Relaxed point defects in La2Mo2O9 (P1)

Each is one defect in a periodic cell, named by the atoms that it adds and removes. Nearby atoms may have rearranged, and its site needn't be the most stable one. Unless it was free, the lattice is the bulk crystal's, which may come from another functional.

One interstitial O atom (La8Mo8O37, charge +2), loosely relaxed in r2SCAN:
53
Lattice="-0.2969 -7.0054 -7.063 6.8238 -7.2536 0.1261 -7.2722 -7.1497 0.3874" pbc="T T T"
La -0.821 -14.237 -6.772
Mo -4.193 -15.689 -6.488
O 1.854 -9.281 -5.848
O 1.929 -16.614 -5.717
O 3.342 -12.957 -5.646
O 4.221 -15.231 -5.454
O -3.974 -12.324 -5.512
O 5.782 -12.188 -5.416
O -2.867 -15.377 -5.279
O 3.06 -14.299 -5.275
O -1.34 -12.21 -5.263
O 0.918 -6.467 -4.898
O 0.686 -13.665 -4.662
La 0.841 -11.167 -4.608
La -6.035 -11.138 -4.635
O -0.347 -8.969 -4.284
Mo -2.78 -12.06 -4.207
O 3.365 -10.737 -4.206
Mo 4.602 -11.995 -4.096
O -0.316 -16.21 -4.017
O -3.681 -10.633 -3.568
Mo 0.737 -7.702 -3.65
Mo 0.593 -14.835 -3.341
O -2.674 -6.102 -3.209
La 4.623 -8.735 -3.072
O 2.272 -8.32 -3.104
O -3.073 -13.363 -3.035
O 5.704 -11.029 -3.005
O -1.231 -11.125 -2.926
O -4.676 -7.974 -2.779
La -2.38 -8.772 -2.681
O 1.315 -4.543 -2.563
O 1.204 -11.793 -2.33
O -0.203 -7.128 -2.282
O -0.485 -14.29 -2.056
Mo -0.277 -11.317 -1.26
Mo 0.055 -4.074 -1.314
La 3.245 -5.407 -1.151
O 3.377 -10.039 -1.084
La -3.869 -5.464 -0.957
O -0.166 -2.366 -0.991
O 4.408 -7.595 -0.893
O -1.363 -5.048 -0.857
O -0.431 -9.615 -0.825
O -2.59 -7.543 -0.701
O -1.657 -12.289 -0.619
O -3.576 -10.03 -0.579
O 1.825 -7.582 -0.454
O -5.051 -7.378 -0.02
O 1.121 -4.716 0.022
Mo 3.094 -8.73 0.077
La 6.63 -7.159 0.099
O 0.759 -12.031 0.16

One interstitial O atom (La8Mo8O37, charge +4, atomic moments summing to 1.7 μB), loosely relaxed in r2SCAN:
53
Lattice="-0.2969 -7.0054 -7.063 6.8238 -7.2536 0.1261 -7.2722 -7.1497 0.3874" pbc="T T T"
La -0.887 -13.914 -6.758
Mo -4.13 -15.588 -6.465
O -2.007 -9.797 -6.223
O 3.041 -12.441 -5.786
O 5.689 -12.286 -5.691
O 1.954 -9.082 -5.687
O -4.042 -12.443 -5.611
O -1.558 -8.81 -5.643
O -2.738 -15.259 -5.313
O 2.576 -15.722 -5.235
O -1.332 -12.055 -4.973
La 1.06 -11.151 -4.89
O 0.717 -6.698 -4.893
O 0.717 -13.593 -4.709
La -6.249 -11.302 -4.578
Mo 4.306 -12.174 -4.529
Mo -2.952 -12.131 -4.26
O -0.13 -16.245 -4.15
O 3.44 -10.721 -3.867
O -0.162 -9.302 -3.665
O -3.685 -10.638 -3.648
Mo 0.692 -14.82 -3.46
Mo 0.776 -7.768 -3.472
O -2.648 -6.258 -3.531
O 5.851 -11.217 -3.283
La 4.719 -8.722 -3.28
O -3.183 -13.375 -3.015
O 2.38 -8.122 -2.855
O -4.65 -7.713 -2.665
O 1.409 -4.543 -2.666
La -2.474 -8.751 -2.626
O 1.152 -11.575 -2.46
O -0.519 -14.316 -2.257
O -1.568 -11.322 -2.223
O -0.172 -6.978 -2.237
Mo -0.133 -4.046 -1.68
O -0.212 -2.322 -1.378
Mo 0.065 -11.029 -1.161
La -3.854 -5.484 -1.181
La 3.071 -5.326 -1.184
O -1.651 -11.981 -0.902
O -1.572 -4.881 -0.945
O -0.259 -9.388 -0.693
O 4.38 -7.787 -0.671
O -2.609 -7.488 -0.728
O 2.499 -10.16 -0.583
O -3.616 -9.954 -0.522
O 1.695 -7.345 -0.279
O 0.878 -4.694 -0.191
O -5.029 -7.346 -0.05
O 0.725 -12.092 0.145
Mo 2.897 -8.571 0.096
La -0.494 -14.344 0.291

One interstitial O atom (La8Mo8O37, charge -1, atomic moments summing to 0.8 μB), loosely relaxed in r2SCAN:
53
Lattice="-0.2969 -7.0054 -7.063 6.8238 -7.2536 0.1261 -7.2722 -7.1497 0.3874" pbc="T T T"
Mo -4.221 -15.733 -6.595
Mo 2.943 -15.715 -6.564
La -0.787 -14.472 -6.564
O 1.83 -9.382 -5.982
O 3.01 -12.37 -5.668
O 5.664 -12.068 -5.572
O -2.42 -8.149 -5.638
O -3.985 -12.334 -5.543
O -1.305 -12.204 -5.398
O -2.981 -15.423 -5.315
O 1.847 -16.265 -5.21
O 0.727 -6.498 -5.003
La 0.855 -11.157 -4.708
O 0.745 -13.671 -4.564
La -6.165 -11.182 -4.595
Mo 4.273 -12.002 -4.459
O -0.58 -15.96 -4.438
Mo -2.735 -12.035 -4.287
O 0.005 -8.849 -3.996
O 3.396 -10.56 -3.791
O -3.603 -10.628 -3.603
Mo 0.729 -15.058 -3.438
Mo 0.815 -7.349 -3.405
O -2.585 -6.032 -3.39
O 5.931 -10.965 -3.223
O -2.887 -13.349 -3.133
La 4.778 -8.706 -3.084
O -1.16 -11.104 -3.034
O 2.421 -7.852 -2.937
O -4.447 -7.778 -2.859
O 1.247 -5.261 -2.751
La -2.24 -8.747 -2.71
O -6.061 -9.747 -2.627
O 1.233 -11.759 -2.373
O -0.324 -14.507 -2.115
O -0.303 -7.234 -2.013
Mo -0.048 -4.033 -1.578
Mo -0.266 -11.381 -1.305
La 3.14 -5.599 -1.206
La -3.87 -5.522 -1.046
O -1.412 -4.967 -1.036
O -0.439 -2.406 -0.978
O 4.382 -7.658 -0.901
O -1.63 -12.426 -0.795
O -0.49 -9.702 -0.779
O -3.535 -10.041 -0.696
O -2.58 -7.532 -0.672
O 3.322 -10.179 -0.463
O 1.117 -4.562 -0.262
O 1.96 -7.476 -0.072
O -5.095 -7.431 -0.107
O 0.767 -12.056 0.105
La 6.566 -7.298 0.102

One interstitial O atom (La8Mo8O37, charge +1, atomic moments summing to 0.8 μB), loosely relaxed in r2SCAN:
53
Lattice="-0.2969 -7.0054 -7.063 6.8238 -7.2536 0.1261 -7.2722 -7.1497 0.3874" pbc="T T T"
Mo -4.112 -15.69 -6.554
O 1.946 -9.322 -5.928
O 3.095 -12.446 -5.747
O 1.83 -16.483 -5.625
O -3.951 -12.34 -5.545
O -2.795 -15.35 -5.367
O 5.768 -12.161 -5.399
O -2.792 -8.479 -5.349
O -1.297 -12.243 -5.214
O -1.807 -7.596 -5.176
O 0.93 -6.542 -4.958
O 0.798 -13.764 -4.754
La 0.945 -11.253 -4.806
La -6.074 -11.17 -4.645
Mo 4.265 -12.075 -4.426
Mo -2.783 -12.093 -4.202
O -0.045 -9.153 -4.063
O -0.38 -16.26 -4.009
O 3.393 -10.572 -3.961
O -3.706 -10.684 -3.567
Mo 0.832 -7.68 -3.601
Mo 0.645 -14.917 -3.431
O 3.948 -13.298 -3.197
O -3.017 -13.391 -3.028
O 5.702 -11.124 -3.019
La 4.722 -8.811 -3.003
O 2.425 -8.051 -2.995
O -1.32 -11.134 -2.918
O -4.661 -8.122 -2.854
La -2.32 -8.819 -2.706
O 1.351 -4.534 -2.632
O 1.155 -11.808 -2.414
O -0.203 -7.045 -2.32
O -0.406 -14.313 -2.138
Mo -0.119 -4.068 -1.548
Mo -0.288 -11.314 -1.337
La 3.171 -5.361 -1.161
O 3.21 -10.046 -1.054
O -0.221 -2.359 -1.118
La -3.874 -5.448 -1.048
O -0.399 -9.609 -0.893
O -2.582 -7.539 -0.791
O -1.488 -5.013 -0.817
O -1.64 -12.337 -0.658
O -3.475 -10.036 -0.639
O 4.419 -7.682 -0.616
O 1.815 -7.515 -0.412
O -4.995 -7.39 -0.083
O 0.964 -4.814 -0.141
O 0.768 -12.035 0.104
Mo 3.01 -8.721 0.08
La -0.548 -7.09 0.236
La -0.515 -14.222 0.418

One interstitial O atom (La8Mo8O37, charge +3, atomic moments summing to 0.9 μB), loosely relaxed in r2SCAN:
53
Lattice="-0.2969 -7.0054 -7.063 6.8238 -7.2536 0.1261 -7.2722 -7.1497 0.3874" pbc="T T T"
La 6.393 -14.189 -6.93
La -0.917 -14.216 -6.706
Mo -4.223 -15.675 -6.496
O 2.472 -16.811 -5.843
O 1.837 -9.179 -5.789
O 3.301 -12.978 -5.61
O -3.97 -12.391 -5.473
O 3.271 -14.335 -5.361
O 5.797 -12.183 -5.379
O -2.866 -15.326 -5.306
O -1.332 -12.188 -5.229
O -2.342 -7.591 -5.146
O 0.915 -6.441 -4.897
O 0.744 -13.612 -4.658
La -5.984 -11.119 -4.669
La 0.828 -11.143 -4.583
O 3.412 -10.705 -4.348
O -0.235 -16.157 -4.25
Mo -2.784 -12.064 -4.177
O -0.295 -8.963 -4.179
Mo 4.649 -11.935 -4.056
Mo 0.739 -7.625 -3.602
O -3.721 -10.672 -3.519
Mo 0.614 -14.83 -3.396
La 4.615 -8.667 -3.284
O -2.745 -5.97 -3.137
O -3.041 -13.354 -2.983
O 5.708 -10.916 -2.993
O 2.31 -8.103 -2.992
O -1.295 -11.117 -2.893
O -4.662 -8.033 -2.877
La -2.364 -8.796 -2.647
O 1.294 -4.527 -2.551
O 1.095 -11.912 -2.325
O -0.24 -7.042 -2.27
O -0.533 -14.449 -2.1
O 3.092 -10.165 -1.485
Mo 0.055 -4.066 -1.263
Mo -0.336 -11.362 -1.243
La 3.211 -5.362 -1.186
La -3.9 -5.453 -0.949
O -0.117 -2.377 -0.889
O -0.479 -9.655 -0.818
O 4.382 -7.853 -0.763
O -1.4 -4.982 -0.82
O -2.639 -7.552 -0.702
O -1.686 -12.409 -0.615
O -3.634 -10.061 -0.533
O 1.642 -7.724 -0.372
Mo 2.958 -8.903 -0.265
O -5.087 -7.398 -0.084
O 1.139 -4.746 0.04
O 0.74 -12.01 0.182

One interstitial O atom (La8Mo8O37, charge +4, atomic moments summing to 1.7 μB), loosely relaxed in HSE06:
53
Lattice="-0.2969 -7.0054 -7.063 6.8238 -7.2536 0.1261 -7.2722 -7.1497 0.3874" pbc="T T T"
La -0.883 -13.902 -6.784
Mo -4.139 -15.596 -6.47
O -1.98 -9.816 -6.222
O 3.047 -12.418 -5.771
O 5.685 -12.295 -5.661
O 1.977 -9.135 -5.724
O -1.527 -8.83 -5.685
O -4.054 -12.436 -5.572
O 2.619 -15.707 -5.291
O -2.769 -15.278 -5.308
O -1.351 -12.066 -4.967
La 1.052 -11.171 -4.877
O 0.689 -6.738 -4.906
O 0.697 -13.618 -4.701
La -6.279 -11.326 -4.553
Mo 4.303 -12.16 -4.523
Mo -2.956 -12.122 -4.251
O -0.088 -16.255 -4.128
O 3.45 -10.722 -3.863
O -0.162 -9.297 -3.682
O -3.653 -10.633 -3.632
Mo 0.756 -7.777 -3.478
O -2.654 -6.229 -3.541
Mo 0.679 -14.821 -3.443
O 5.863 -11.21 -3.277
La 4.687 -8.697 -3.303
O -3.177 -13.357 -3.013
O 2.359 -8.107 -2.889
O -4.654 -7.685 -2.679
O 1.391 -4.553 -2.655
La -2.488 -8.728 -2.607
O 1.146 -11.574 -2.437
O -0.524 -14.33 -2.251
O -1.555 -11.308 -2.201
O -0.185 -7 -2.248
Mo -0.138 -4.045 -1.678
O -0.204 -2.348 -1.355
Mo 0.062 -11.027 -1.151
La 3.054 -5.306 -1.172
La -3.853 -5.482 -1.136
O -1.559 -4.884 -0.967
O -1.644 -11.968 -0.911
O -0.229 -9.401 -0.686
O 4.377 -7.783 -0.687
O -2.612 -7.476 -0.717
O 2.539 -10.147 -0.604
O -3.608 -9.93 -0.532
O 1.701 -7.343 -0.298
O 0.878 -4.688 -0.194
O -5.034 -7.361 -0.036
O 0.722 -12.077 0.147
Mo 2.901 -8.567 0.066
La -0.503 -14.342 0.284

One interstitial O atom (La8Mo8O37, charge +3, atomic moments summing to 0.9 μB), loosely relaxed in HSE06:
53
Lattice="-0.2969 -7.0054 -7.063 6.8238 -7.2536 0.1261 -7.2722 -7.1497 0.3874" pbc="T T T"
La -0.918 -14.193 -6.727
Mo -4.206 -15.678 -6.501
O 2.488 -16.823 -5.896
O 1.89 -9.212 -5.812
O 3.296 -12.962 -5.615
O -3.966 -12.41 -5.454
O 5.796 -12.151 -5.355
O -2.861 -15.332 -5.312
O 3.27 -14.293 -5.343
O -1.346 -12.167 -5.216
O -2.379 -7.544 -5.174
O 0.864 -6.459 -4.897
La -5.977 -11.151 -4.687
O 0.689 -13.63 -4.631
La 0.834 -11.164 -4.578
O -0.188 -16.194 -4.252
O 3.412 -10.694 -4.327
Mo -2.788 -12.061 -4.18
O -0.263 -8.984 -4.157
Mo 4.651 -11.9 -4.045
O -3.704 -10.663 -3.554
Mo 0.723 -7.623 -3.595
Mo 0.612 -14.865 -3.395
La 4.588 -8.659 -3.295
O -2.736 -5.93 -3.137
O -3.032 -13.334 -2.983
O 5.692 -10.891 -2.976
O 2.3 -8.044 -3.009
O -1.303 -11.116 -2.868
O -4.657 -8.017 -2.893
La -2.367 -8.808 -2.629
O 1.289 -4.51 -2.534
O 1.079 -11.91 -2.318
O -0.248 -7.064 -2.269
O -0.526 -14.508 -2.106
O 3.037 -10.136 -1.523
Mo -0.339 -11.375 -1.247
La 3.218 -5.347 -1.174
Mo 0.067 -4.062 -1.249
La -3.887 -5.464 -0.954
O -0.474 -9.695 -0.8
O 4.369 -7.862 -0.756
O -1.381 -4.973 -0.828
O -0.099 -2.399 -0.849
O -2.627 -7.55 -0.709
O -1.675 -12.416 -0.623
O -3.606 -10.046 -0.539
O 1.626 -7.735 -0.361
Mo 2.938 -8.905 -0.294
O -5.066 -7.408 -0.062
O 1.138 -4.748 0.044
La 6.701 -7.167 0.117
O 0.735 -12.057 0.168

One interstitial O atom (La8Mo8O37, charge +2), loosely relaxed in HSE06:
53
Lattice="-0.2969 -7.0054 -7.063 6.8238 -7.2536 0.1261 -7.2722 -7.1497 0.3874" pbc="T T T"
La -0.847 -14.22 -6.782
Mo -4.189 -15.692 -6.492
O 1.893 -9.31 -5.866
O 1.98 -16.639 -5.742
O 3.364 -12.965 -5.659
O 4.22 -15.196 -5.493
O -3.969 -12.316 -5.495
O 5.788 -12.172 -5.392
O -2.868 -15.366 -5.307
O 3.087 -14.292 -5.294
O -1.35 -12.191 -5.245
O 0.893 -6.478 -4.884
La -6.032 -11.154 -4.655
O 0.649 -13.672 -4.64
La 0.838 -11.172 -4.591
O -0.329 -8.978 -4.28
Mo -2.783 -12.05 -4.202
O 3.367 -10.746 -4.202
Mo 4.608 -11.978 -4.085
O -0.291 -16.227 -4.024
O -3.665 -10.628 -3.578
Mo 0.727 -7.707 -3.648
Mo 0.586 -14.853 -3.345
O -2.68 -6.069 -3.209
La 4.597 -8.726 -3.064
O 2.259 -8.311 -3.131
O -3.077 -13.339 -3.041
O 5.68 -11.018 -2.989
O -1.233 -11.117 -2.904
O -4.682 -7.979 -2.821
La -2.381 -8.771 -2.662
O 1.296 -4.53 -2.546
O 1.188 -11.786 -2.314
O -0.199 -7.154 -2.28
O -0.476 -14.345 -2.054
Mo -0.283 -11.317 -1.258
Mo 0.062 -4.078 -1.291
O 3.369 -10.004 -1.103
La 3.253 -5.409 -1.138
O -0.168 -2.395 -0.966
O 4.397 -7.587 -0.914
La -3.869 -5.472 -0.946
O -1.351 -5.047 -0.861
O -0.43 -9.642 -0.802
O -2.593 -7.53 -0.716
O -1.649 -12.294 -0.627
O -3.563 -10.012 -0.586
O 1.824 -7.595 -0.437
O -5.044 -7.392 -0.01
O 1.115 -4.724 0.03
Mo 3.095 -8.724 0.067
La 6.624 -7.122 0.095
O 0.75 -12.052 0.15

One interstitial O atom (La8Mo8O37, charge +1, atomic moments summing to 0.8 μB), loosely relaxed in HSE06:
53
Lattice="-0.2969 -7.0054 -7.063 6.8238 -7.2536 0.1261 -7.2722 -7.1497 0.3874" pbc="T T T"
Mo -4.114 -15.699 -6.575
O 1.981 -9.368 -5.964
O 1.842 -16.537 -5.669
O 3.105 -12.418 -5.727
O -3.948 -12.358 -5.522
O -2.815 -15.357 -5.399
O 5.766 -12.134 -5.368
O -2.774 -8.518 -5.358
O -1.311 -12.213 -5.211
O -1.807 -7.65 -5.2
O 0.905 -6.552 -4.947
La 0.943 -11.263 -4.818
O 0.745 -13.769 -4.735
La -6.058 -11.182 -4.644
Mo 4.268 -12.036 -4.418
Mo -2.784 -12.092 -4.203
O 0.012 -9.146 -4.054
O -0.35 -16.266 -3.997
O 3.407 -10.551 -3.952
O -3.699 -10.695 -3.578
Mo 0.839 -7.671 -3.589
Mo 0.626 -14.916 -3.419
O 3.962 -13.248 -3.202
O -2.993 -13.376 -3.034
O 5.701 -11.09 -2.995
La 4.719 -8.797 -2.974
O 2.426 -7.996 -2.989
O -1.327 -11.127 -2.904
O -4.664 -8.092 -2.891
La -2.326 -8.826 -2.712
O 1.339 -4.525 -2.622
O 1.135 -11.81 -2.41
O -0.195 -7.064 -2.316
O -0.414 -14.344 -2.125
Mo -0.123 -4.063 -1.549
Mo -0.3 -11.321 -1.341
La 3.166 -5.339 -1.151
O 3.206 -10.02 -1.072
O -0.209 -2.386 -1.085
La -3.88 -5.462 -1.042
O -0.404 -9.642 -0.892
O -2.588 -7.537 -0.815
O -1.486 -5.002 -0.829
O -1.639 -12.332 -0.659
O -3.487 -10.025 -0.67
O 4.426 -7.683 -0.599
O 1.811 -7.539 -0.384
O 0.957 -4.834 -0.151
O -4.997 -7.406 -0.073
O 0.767 -12.049 0.095
Mo 3.005 -8.736 0.08
La -0.56 -7.059 0.21
La -0.512 -14.203 0.421

One interstitial O atom (La8Mo8O37), loosely relaxed in HSE06:
53
Lattice="-0.2969 -7.0054 -7.063 6.8238 -7.2536 0.1261 -7.2722 -7.1497 0.3874" pbc="T T T"
Mo -4.101 -15.697 -6.611
O 2.022 -9.342 -5.926
O 1.827 -16.551 -5.658
O 3.08 -12.508 -5.745
O -2.773 -15.334 -5.466
O -3.909 -12.342 -5.532
O 5.8 -12.08 -5.342
O -2.894 -8.196 -5.348
O -1.276 -12.248 -5.162
O -1.85 -7.209 -5.241
O 0.983 -6.535 -4.953
La 0.992 -11.276 -4.823
O 0.743 -13.808 -4.713
La -6.039 -11.183 -4.645
Mo 4.275 -12.237 -4.448
Mo -2.764 -12.078 -4.195
O -0.077 -9.129 -4.203
O -0.429 -16.308 -3.976
O 3.448 -10.727 -3.976
Mo 0.833 -7.725 -3.669
O -3.674 -10.65 -3.632
Mo 0.556 -14.954 -3.406
O 3.868 -13.3 -3.09
O 2.385 -8.163 -3.052
O -3.053 -13.353 -3.03
O 5.703 -11.212 -2.933
O -1.336 -11.078 -2.882
La 4.683 -8.916 -2.886
La -2.377 -8.674 -2.907
O -4.766 -8.194 -2.855
O 1.367 -4.53 -2.608
O 1.132 -11.751 -2.398
O -0.166 -7.109 -2.376
O -0.47 -14.345 -2.129
Mo -0.1 -4.096 -1.529
Mo -0.31 -11.276 -1.33
La 3.189 -5.367 -1.151
O -0.218 -2.406 -1.102
O 3.351 -10.014 -0.952
La -3.864 -5.417 -1.017
O -0.365 -9.608 -0.853
O -2.583 -7.546 -0.871
O -1.441 -5.055 -0.767
O -3.512 -10.031 -0.681
O 4.441 -7.652 -0.691
O -1.639 -12.296 -0.635
O 1.859 -7.53 -0.35
O -4.987 -7.402 -0.083
O 0.997 -4.837 -0.128
O 0.766 -12.03 0.104
Mo 3.071 -8.69 0.188
La -0.561 -7.122 0.193
La -0.542 -14.203 0.446

One interstitial O atom (La8Mo8O37, charge -1, atomic moments summing to 0.8 μB), loosely relaxed in HSE06:
53
Lattice="-0.2969 -7.0054 -7.063 6.8238 -7.2536 0.1261 -7.2722 -7.1497 0.3874" pbc="T T T"
Mo -4.216 -15.744 -6.585
Mo 2.942 -15.721 -6.574
La -0.788 -14.474 -6.576
O 1.878 -9.417 -5.978
O -2.424 -8.141 -5.687
O 3.013 -12.357 -5.638
O 5.646 -12.04 -5.553
O -3.98 -12.324 -5.519
O -1.311 -12.197 -5.371
O -2.966 -15.435 -5.339
O 1.869 -16.286 -5.243
O 0.668 -6.497 -4.982
La 0.847 -11.166 -4.692
O 0.725 -13.683 -4.564
La -6.191 -11.185 -4.578
O -0.547 -15.981 -4.434
Mo 4.269 -11.985 -4.446
Mo -2.737 -12.026 -4.282
O 0.023 -8.846 -3.988
O 3.409 -10.552 -3.785
O -3.576 -10.626 -3.597
Mo 0.727 -15.051 -3.447
Mo 0.797 -7.349 -3.405
O -2.587 -6.006 -3.393
O 5.937 -10.964 -3.203
O -2.88 -13.338 -3.147
La 4.766 -8.704 -3.081
O -1.151 -11.097 -3.018
O 2.404 -7.821 -2.971
O -4.463 -7.769 -2.894
O 1.23 -5.266 -2.75
La -2.251 -8.748 -2.685
O -6.025 -9.742 -2.637
O 1.221 -11.76 -2.358
O -0.316 -14.526 -2.135
O -0.296 -7.252 -2.005
Mo -0.068 -4.046 -1.574
Mo -0.268 -11.381 -1.301
La 3.121 -5.611 -1.2
La -3.886 -5.53 -1.021
O -1.412 -4.962 -1.025
O -0.419 -2.426 -0.993
O 4.386 -7.651 -0.938
O -1.624 -12.416 -0.798
O -0.477 -9.725 -0.765
O -3.524 -10.015 -0.697
O -2.584 -7.528 -0.676
O 3.328 -10.154 -0.485
O 1.106 -4.576 -0.275
O 1.977 -7.486 -0.078
O -5.084 -7.442 -0.072
O 0.755 -12.076 0.092
La 6.55 -7.276 0.075

One interstitial O atom (La8Mo8O37, charge -2), loosely relaxed in HSE06:
53
Lattice="-0.2969 -7.0054 -7.063 6.8238 -7.2536 0.1261 -7.2722 -7.1497 0.3874" pbc="T T T"
La 6.217 -14.182 -6.915
Mo 2.869 -15.703 -6.675
Mo -4.132 -15.699 -6.58
O 1.949 -9.459 -6.039
O 4.235 -15.295 -5.592
O 3.064 -12.367 -5.644
O 1.864 -16.596 -5.548
O -3.897 -12.312 -5.448
O -2.924 -15.36 -5.331
O 5.714 -12.132 -5.334
O -1.272 -11.987 -5.28
O 0.799 -6.581 -5.127
La 0.855 -10.999 -4.57
O 0.621 -13.626 -4.538
Mo 4.233 -12.061 -4.357
La -6.084 -11.276 -4.35
Mo -2.679 -12.02 -4.18
O -0.162 -8.818 -4.181
O -0.376 -16.211 -4.061
O 3.385 -10.612 -3.785
O -3.605 -10.684 -3.466
Mo 0.907 -7.416 -3.531
Mo 0.623 -14.931 -3.374
O -2.794 -6.083 -3.311
O 2.324 -8.345 -3.171
O -2.767 -13.4 -3.127
O 5.777 -11.087 -2.96
O -4.591 -8.06 -3.022
O 1.663 -5.767 -2.955
O -1.141 -11.048 -2.906
La 4.652 -8.756 -2.886
La -2.21 -8.73 -2.711
O 1.238 -11.741 -2.277
O -0.292 -7.251 -2.195
O -0.315 -14.481 -1.961
O -5.97 -10.454 -1.991
Mo -0.101 -3.821 -1.42
Mo -0.206 -11.295 -1.174
La 3.175 -5.375 -1.155
O 4.351 -7.481 -0.98
La -3.798 -5.408 -0.931
O -1.454 -5.03 -0.874
O 3.446 -9.983 -0.811
O -3.362 -9.991 -0.658
O -0.371 -9.622 -0.748
O -2.574 -7.494 -0.739
O -0.565 -2.305 -0.715
O -1.595 -12.292 -0.648
O 0.963 -4.792 -0.217
O -5.018 -7.417 -0.08
O 1.95 -7.44 -0.102
O 0.8 -11.974 0.212
La -0.45 -6.928 0.179

One interstitial Mo atom (La8Mo9O36, charge +4), loosely relaxed in r2SCAN:
53
Lattice="-0.2969 -7.0054 -7.063 6.8238 -7.2536 0.1261 -7.2722 -7.1497 0.3874" pbc="T T T"
La -0.605 -14.208 -6.751
Mo -4.517 -15.657 -6.417
O 2.019 -17.171 -6.172
O 1.169 -8.937 -6.097
O -2.548 -8.52 -5.743
O 4.725 -13.036 -5.548
O -4.029 -12.448 -5.374
O -1.576 -17.518 -5.291
O -1.29 -12.418 -5.226
O -3.529 -15.203 -5.061
O 0.619 -6.258 -4.882
O 1.297 -13.352 -4.569
La -5.984 -11.003 -4.558
La 0.706 -10.946 -4.639
O -0.68 -15.285 -4.303
O 3.219 -10.866 -4.343
Mo -2.741 -12.17 -4.17
Mo 4.387 -12.164 -4.091
O -0.382 -8.775 -4.011
O -3.6 -10.678 -3.565
Mo 0.662 -7.423 -3.53
Mo 0.628 -14.482 -3.424
O 5.776 -11.321 -3.262
La 4.547 -8.777 -3.169
O -5.061 -8.526 -3.196
La -2.631 -8.607 -3.058
O -2.95 -13.417 -2.966
O -1.162 -11.205 -2.999
O 2.24 -7.97 -3.028
O -3.069 -6.095 -3.047
O 1.369 -4.673 -2.618
O 1.419 -11.394 -2.319
O -0.204 -6.844 -2.111
O -0.101 -13.734 -1.971
Mo -0.187 -11.505 -1.39
Mo 0.008 -4.197 -1.442
O -0.14 -2.458 -1.353
O 3.737 -10.031 -1.257
La 3.114 -5.678 -1.162
O 4.531 -7.657 -0.989
O -1.463 -5.033 -0.851
O -0.187 -9.68 -0.798
La -3.895 -4.976 -0.764
O -1.968 -12.065 -0.627
O -2.385 -8.509 -0.532
O -4.774 -7.325 -0.379
O 2.085 -7.579 0.009
O 0.995 -4.8 -0.034
O 0.55 -12.271 0.132
O -3.835 -10.429 0.06
Mo 3.371 -8.892 0.136
La 6.646 -7.382 0.086
Mo -1.82 -10.308 0.15

One interstitial Mo atom (La8Mo9O36, charge +2), loosely relaxed in r2SCAN:
53
Lattice="-0.2969 -7.0054 -7.063 6.8238 -7.2536 0.1261 -7.2722 -7.1497 0.3874" pbc="T T T"
Mo -4.205 -15.665 -6.472
O 3.271 -12.775 -5.949
O 1.722 -9.214 -5.93
O 1.836 -15.902 -5.454
O 4.198 -15.246 -5.536
O -3.894 -12.235 -5.494
O 5.832 -12.208 -5.372
O -2.992 -15.394 -5.187
O -1.249 -12.459 -5.16
O 1.001 -6.453 -4.913
La 0.773 -11.082 -4.73
O 1.038 -13.532 -4.631
La -5.981 -11.108 -4.637
Mo 2.886 -14.239 -4.476
Mo 4.318 -12.097 -4.437
O -0.396 -8.909 -4.27
O 3.275 -10.682 -4.195
Mo -2.713 -12.167 -4.134
O -0.442 -16.207 -4.017
Mo 0.727 -7.668 -3.657
Mo 0.659 -14.933 -3.389
O -3.655 -10.802 -3.392
La 4.593 -8.876 -3.179
O -2.858 -6.21 -3.211
O 2.206 -8.401 -3.11
O -3.056 -13.487 -3.026
O -1.188 -11.184 -2.983
O 5.535 -11.141 -2.963
O -4.501 -8.3 -2.993
O 1.261 -4.478 -2.667
La -2.268 -8.997 -2.477
O 1.277 -11.718 -2.355
O -0.204 -7.048 -2.293
O -0.116 -14.201 -2.014
Mo -0.144 -4.056 -1.519
Mo -0.172 -11.381 -1.265
La 3.181 -5.278 -1.226
O -0.233 -2.349 -1.107
O 4.467 -7.72 -0.985
O -0.382 -9.664 -0.874
La -3.798 -5.461 -0.923
O 3.191 -10.123 -0.765
O -1.583 -12.37 -0.688
O -1.458 -5.05 -0.747
O -2.545 -7.595 -0.621
O 1.919 -7.451 -0.575
O -3.54 -10.051 -0.511
O -5.023 -7.346 -0.064
O 0.978 -4.752 -0.137
Mo 3.167 -8.58 0.041
La 6.659 -7.19 0.115
O 0.823 -12.002 0.186
La -0.405 -7.103 0.211

One interstitial Mo atom (La8Mo9O36), loosely relaxed in r2SCAN:
53
Lattice="-0.2969 -7.0054 -7.063 6.8238 -7.2536 0.1261 -7.2722 -7.1497 0.3874" pbc="T T T"
Mo 2.794 -15.634 -6.682
O -5.487 -14.79 -6.594
O -3.748 -12.622 -6.096
O 1.52 -16.335 -5.662
O -2.506 -15.221 -5.749
O 3.279 -12.175 -5.716
O -2.66 -8.21 -5.654
O 5.879 -12.588 -5.316
O -1.098 -12.387 -5.265
Mo -4.256 -14.27 -4.968
La 1.183 -11.143 -4.86
O 2.586 -8.998 -4.678
La -6.266 -10.976 -4.61
O -0.09 -9.021 -4.587
Mo -2.71 -12.261 -4.481
O 1.233 -13.556 -4.279
Mo 4.392 -12.274 -4.322
O -5.907 -13.319 -4.197
O -3.695 -10.79 -4.208
O -0.613 -15.793 -3.744
Mo 1.13 -7.868 -3.711
O -2.843 -6.441 -3.55
O 3.336 -11.124 -3.308
O 5.827 -11.08 -3.327
La -2.204 -8.842 -3.314
Mo 0.758 -14.823 -3.176
O -3.149 -13.688 -3.232
La 4.396 -8.957 -2.908
O -4.74 -8.654 -2.939
O -1.619 -11.279 -2.844
O -0.324 -7.272 -2.565
O 0.923 -11.298 -2.438
O -5.84 -11.429 -2.269
O 2.167 -8.043 -2.305
O 0.332 -13.979 -1.671
Mo -0.063 -4.012 -1.638
Mo -0.516 -11.248 -1.275
La 3.199 -5.535 -1.287
La 2.772 -12.348 -1.177
O -2.86 -7.568 -1.238
O -1.495 -5.044 -1.184
O -0.321 -2.314 -1.238
O -0.898 -9.559 -0.874
O 4.398 -7.634 -0.915
O 3.354 -10.041 -0.716
O -1.718 -12.397 -0.516
La -0.481 -7.076 -0.183
O 0.895 -4.729 -0.23
O -3.868 -10.348 -0.144
O 0.708 -11.772 0.078
Mo -3.553 -8.628 0.052
La 6.476 -7.304 0.119
O 2.013 -7.166 0.055
